Relaxed crystal structures

K2TeSe3 (P-3), relaxed in r2SCAN+rVV10:
{"group": "P-3", "cell": {"a": 7.68, "c": 7.884}, "sites": [["K", "1a", 0, 0, 0], ["K", "1b", 0, 0, 0.5], ["K", "2d", "1/3", "2/3", 0.558], ["Te", "2d", "1/3", "2/3", 0.0928], ["Se", "6g", 0.3209, 0.3681, 0.2357]]}

CsCd2Se3 (C2), relaxed in r2SCAN+rVV10:
{"group": "C2", "cell": {"a": 13.91, "b": 7.143, "c": 8.502, "beta": 111.18}, "sites": [["Cs", "2a", 0, 0, 0], ["Cs", "2b", 0, 0.2007, 0.5], ["Cd", "4c", 0.1986, 0.5842, 0.336], ["Cd", "4c", 0.1985, 0.591, 0.8752], ["Se", "4c", 0.0007, 0.4931, 0.1408], ["Se", "4c", 0.1897, 0.9538, 0.8305], ["Se", "4c", 0.2401, 0.9475, 0.3585]]}

CsCd2Se3 (C2/m), no spin, relaxed in r2SCAN+rVV10:
{"group": "C2/m", "cell": {"a": 5.771, "b": 18.626, "c": 7.937, "beta": 106.44}, "sites": [["Cs", "4g", 1, 0.1488, 0], ["Cd", "4h", 1, 0.224, 0.5], ["Cd", "4h", 1, 0.4128, 0.5], ["Se", "4i", 0.0963, 0, 0.3844], ["Se", "8j", 0.1108, 0.3261, 0.2759]]}

TlCd2Se3 (P1), relaxed in r2SCAN+rVV10:
{"group": "P1", "cell": {"a": 7.418, "b": 6.947, "c": 8.308, "alpha": 89.83, "beta": 108.82, "gamma": 62.45}, "sites": [["Tl", "1a", 0.04, 0, 0.02], ["Tl", "1a", 0.9744, 0.2508, 0.5222], ["Cd", "1a", 0.405, 0.4186, 0.3334], ["Cd", "1a", 0.6272, 0.8303, 0.6623], ["Cd", "1a", 0.4354, 0.4306, 0.8758], ["Cd", "1a", 0.6304, 0.8243, 0.1232], ["Se", "1a", 0.0195, 0.4662, 0.1395], ["Se", "1a", 1.029, 0.4926, 0.8543], ["Se", "1a", 0.3674, 0.834, 0.8165], ["Se", "1a", 0.6778, 0.171, 0.1815], ["Se", "1a", 0.4789, 0.7583, 0.3509], ["Se", "1a", 0.6128, 0.2149, 0.6562]]}

CsCd2Se3 (Cm), no spin, relaxed in r2SCAN+rVV10:
{"group": "Cm", "cell": {"a": 8.447, "b": 12.916, "c": 7.196, "beta": 91.63}, "sites": [["Cs", "2a", 0, 0, 0], ["Cs", "2a", 0.3727, 0, 0.6045], ["Cd", "4b", 0.0246, 0.2991, 0.0931], ["Cd", "4b", 0.2808, 0.298, 0.547], ["Se", "2a", 0.6139, 0, 0.1678], ["Se", "2a", 0.7945, 0, 0.4296], ["Se", "4b", 0.0398, 0.2376, 0.7449], ["Se", "4b", 0.2483, 0.1845, 0.2476]]}

CsHg2Se3 (C2), relaxed in r2SCAN+rVV10:
{"group": "C2", "cell": {"a": 13.863, "b": 7.13, "c": 8.578, "beta": 111.37}, "sites": [["Cs", "2a", 0, 0, 0], ["Cs", "2b", 0, 0.2493, 0.5], ["Hg", "4c", 0.1866, 0.614, 0.3353], ["Hg", "4c", 0.2158, 0.6279, 0.8905], ["Se", "4c", -0.0045, 0.5023, 0.1352], ["Se", "4c", 0.1869, 0.982, 0.8174], ["Se", "4c", 0.2337, 0.9791, 0.3566]]}

CdZn2Se3 (Cc), no spin, relaxed in r2SCAN+rVV10:
{"group": "Cc", "cell": {"a": 7.082, "b": 12.317, "c": 7.058, "beta": 109.1}, "sites": [["Cd", "4a", 0, 0.0867, 0], ["Zn", "4a", -0.0008, 0.4171, -0.0029], ["Zn", "4a", -0.0017, 0.7457, -0.0038], ["Se", "4a", 0.3929, 0.0817, 0.1299], ["Se", "4a", 0.3624, 0.4063, 0.1068], ["Se", "4a", 0.3649, 0.7615, 0.1279]]}

CsCd2Se3 (P41212), relaxed in r2SCAN+rVV10:
{"group": "P4_12_12", "cell": {"a": 13.61, "c": 8.322}, "sites": [["Cs", "8b", 0.8818, 0.0987, 0.0062], ["Cd", "8b", 0.0714, 0.333, 0.2271], ["Cd", "8b", 0.0982, 0.3327, 0.7646], ["Se", "8b", 0.8797, 0.3251, 0.2361], ["Se", "8b", 0.9093, 0.313, 0.7607], ["Se", "8b", 0.1323, 0.1373, 0.1445]]}

CsCd2Se3 (P21), relaxed in r2SCAN+rVV10:
{"group": "P2_1", "cell": {"a": 13.8, "b": 7.077, "c": 8.409, "beta": 109.48}, "sites": [["Cs", "2a", 0.7241, 0.48, -0.0075], ["Cs", "2a", 0.7578, 0.6882, 0.4918], ["Cd", "2a", 0.9557, 0.09, 0.3302], ["Cd", "2a", 0.9546, 0.0994, 0.8678], ["Cd", "2a", 0.5546, 1.0377, 0.6658], ["Cd", "2a", 0.5723, 1.0831, 0.1573], ["Se", "2a", 0.9299, 0.4644, 0.8413], ["Se", "2a", 0.9737, 0.4605, 0.3596], ["Se", "2a", 0.5273, 0.718, 0.1384], ["Se", "2a", 0.4163, 0.7596, 0.566], ["Se", "2a", 0.7647, 0.982, 0.1443], ["Se", "2a", 0.7565, 0.9725, 0.8575]]}

CsCd2Se3 (P1), relaxed in r2SCAN+rVV10:
{"group": "P1", "cell": {"a": 7.697, "b": 7.193, "c": 8.346, "alpha": 88.52, "beta": 106.25, "gamma": 64.66}, "sites": [["Cs", "1a", 0.04, 0.53, 0.01], ["Cs", "1a", 0.8469, 0.4884, 0.46], ["Cd", "1a", 0.3265, 0.8368, 0.1708], ["Cd", "1a", 0.4956, 0.2312, 0.5214], ["Cd", "1a", 0.3115, 0.8103, 0.7034], ["Cd", "1a", 0.5828, 0.1891, 0.0027], ["Se", "1a", 0.3262, 0.1684, 0.7321], ["Se", "1a", 0.5365, 0.5764, 0.0022], ["Se", "1a", 0.5516, 1.029, 0.2706], ["Se", "1a", 0.2949, 0.6422, 0.4284], ["Se", "1a", -0.0519, 0.0783, -0.0405], ["Se", "1a", -0.095, -0.0317, 0.6904]]}
